Relaxed structures: Im-3m V(110) on Pnma LaYO3(100)

8 cells of V(110) on 1 of LaYO3(100), with [001] along [001]; the film is strained by +0.7% and −1.5% in the plane and +0.4% along its normal. The learned potential PET-MAD placed the film on the substrate, for up to three pairs of terminations. DFT then relaxed up to 6 Å on each side of the interface, with the rest of the substrate held and the rest of the film rigid, and the same atoms of each slab alone.

The interface (La12O36V48Y12), relaxed in r2SCAN+rVV10:
108
Lattice="5.8676 0 0 0 8.4871 0 0 0 43.2" pbc="T T F"
O 5.118 0.135 7.029
O 5.119 4.106 7.032
O 2.282 2.12 7.497
La 5.817 6.365 7.68
Y 3.102 0.098 7.89
Y 3.101 4.144 7.892
La 0.062 2.122 7.984
O 3.574 6.364 8.101
O 1.266 4.877 9.054
O 1.265 7.856 9.05
O 4.008 0.545 9.763
O 4.009 3.692 9.762
O 0.772 2.121 10.441
La 2.799 6.365 10.526
Y 0.029 0.01 10.845
Y 0.031 4.232 10.846
O 5.147 6.366 11.146
La 3.021 2.121 11.206
O 1.808 4.83 12.049
O 1.808 7.901 12.049
O 4.741 0.587 12.73
O 4.741 3.657 12.73
O 2.17 2.122 13.544
La 0.093 6.365 13.606
Y 2.934 0 13.908
Y 2.934 4.244 13.908
La 5.774 2.122 14.21
O 3.697 6.365 14.272
O 1.126 4.83 15.086
O 1.126 7.901 15.086
O 4.06 0.587 15.767
O 4.06 3.657 15.767
O 0.764 2.122 16.582
La 2.841 6.365 16.643
Y 0 0 16.945
Y 0 4.244 16.945
La 3.027 2.122 17.247
O 5.104 6.365 17.309
O 1.808 4.83 18.124
O 1.808 7.901 18.124
O 4.741 0.587 18.805
O 4.741 3.657 18.805
O 2.225 2.123 19.631
La 0.118 6.366 19.694
Y 2.951 4.261 19.989
Y 2.951 8.471 19.989
La 5.814 2.122 20.23
O 3.73 6.366 20.324
O 1.153 4.848 21.203
O 1.152 7.886 21.202
O 4.016 0.474 21.898
O 4.016 3.772 21.899
O 0.64 2.124 22.458
La 2.88 6.369 22.732
Y 5.839 0.004 23.034
Y 5.839 4.244 23.034
La 2.855 2.123 23.19
O 5.178 6.368 23.43
O 1.905 4.77 24.361
O 1.907 7.975 24.359
V 4.949 6.371 25.447
V 3.49 4.312 25.735
V 3.491 8.434 25.735
V 2.069 6.374 25.758
V 0.64 0.012 25.871
V 4.97 2.13 25.87
V 0.639 4.248 25.872
V 2.118 2.13 26.258
V 0.541 6.374 27.834
V 3.503 6.374 27.845
V 2.028 4.291 27.909
V 4.947 4.312 27.877
V 4.948 8.435 27.876
V 2.028 8.457 27.909
V 0.499 2.13 27.957
V 3.542 2.13 27.964
V 4.937 6.374 29.925
V 1.993 2.13 30.02
V 4.928 2.13 29.996
V 0.537 4.291 29.975
V 3.469 4.299 29.977
V 2.002 6.374 29.958
V 3.468 8.448 29.978
V 0.537 8.457 29.975
V 1.995 0.008 32.054
V 4.929 0.008 32.054
V 0.528 2.13 32.054
V 3.462 2.13 32.054
V 1.995 4.252 32.054
V 4.929 4.252 32.054
V 0.528 6.373 32.054
V 3.462 6.373 32.054
V 0.523 0.005 34.192
V 3.457 0.005 34.192
V 1.99 2.127 34.192
V 4.924 2.127 34.192
V 0.523 4.248 34.192
V 3.457 4.248 34.192
V 1.99 6.37 34.192
V 4.924 6.37 34.192
V 1.984 0.002 36.17
V 4.918 0.002 36.17
V 0.517 2.124 36.17
V 3.451 2.124 36.17
V 1.984 4.245 36.17
V 4.918 4.245 36.17
V 0.517 6.367 36.17
V 3.451 6.367 36.17

The strained slab of Im-3m V(110) alone (V48), relaxed in r2SCAN+rVV10:
48
Lattice="5.8676 0 0 0 8.4871 0 0 0 24" pbc="T T F"
V 0.549 0.018 6.909
V 3.483 0.018 6.909
V 2.016 2.14 6.909
V 4.95 2.14 6.909
V 0.549 4.261 6.909
V 3.483 4.261 6.909
V 2.016 6.383 6.909
V 4.95 6.383 6.909
V 2.017 0.018 8.891
V 4.951 0.018 8.891
V 0.55 2.14 8.891
V 3.484 2.14 8.891
V 2.017 4.262 8.891
V 4.951 4.262 8.891
V 0.55 6.383 8.891
V 3.484 6.383 8.891
V 0.552 0.018 10.982
V 3.486 0.018 10.982
V 2.019 2.14 10.982
V 4.953 2.14 10.982
V 0.552 4.262 10.982
V 3.486 4.262 10.982
V 2.019 6.383 10.982
V 4.953 6.383 10.982
V 2.018 0.018 13.046
V 4.952 0.018 13.046
V 0.551 2.14 13.046
V 3.485 2.14 13.046
V 2.018 4.262 13.046
V 4.952 4.262 13.046
V 0.551 6.383 13.046
V 3.485 6.383 13.046
V 0.546 0.015 15.184
V 3.48 0.015 15.184
V 2.013 2.137 15.184
V 4.947 2.137 15.184
V 0.546 4.258 15.184
V 3.48 4.258 15.184
V 2.013 6.38 15.184
V 4.947 6.38 15.184
V 2.008 0.012 17.162
V 4.942 0.012 17.162
V 0.541 2.134 17.162
V 3.475 2.134 17.162
V 2.008 4.255 17.162
V 4.942 4.255 17.162
V 0.541 6.377 17.162
V 3.475 6.377 17.162
